Relaxed structures: P63/mmc La(0001) on P21/c HfO2(10-1)

8 cells of La(0001) on 3 of HfO2(10-1), with [1-100] along [101]; the film is strained by +3.4% and +3.2% in the plane and −2.7% along its normal. The learned potential PET-MAD placed the film on the substrate, for up to three pairs of terminations. DFT then relaxed up to 6 Å on each side of the interface, with the rest of the substrate held and the rest of the film rigid, and the same atoms of each slab alone.

The strained slab of P63/mmc La(0001) alone (La32), relaxed in r2SCAN+rVV10:
32
Lattice="0 6.7011 0 -15.5113 0 0 0 0 21.6" pbc="T T F"
La -12.997 1.608 6.487
La -9.126 1.616 6.487
La -5.242 1.623 6.487
La -1.361 1.617 6.486
La -14.942 4.971 6.488
La -11.056 4.974 6.484
La -7.18 4.962 6.487
La -3.305 4.963 6.486
La -14.937 0.458 9.299
La -11.059 0.457 9.299
La -7.181 0.458 9.294
La -3.303 0.458 9.294
La -12.998 3.808 9.292
La -9.12 3.808 9.296
La -5.242 3.808 9.299
La -1.365 3.807 9.297
La -12.987 1.634 12.345
La -9.109 1.634 12.345
La -5.232 1.634 12.345
La -1.354 1.634 12.345
La -14.926 4.985 12.345
La -11.048 4.985 12.345
La -7.17 4.985 12.345
La -3.293 4.985 12.345
La -14.933 2.736 15.042
La -11.055 2.736 15.042
La -7.177 2.736 15.042
La -3.299 2.736 15.042
La -12.994 6.087 15.042
La -9.116 6.087 15.042
La -5.238 6.087 15.042
La -1.36 6.087 15.042
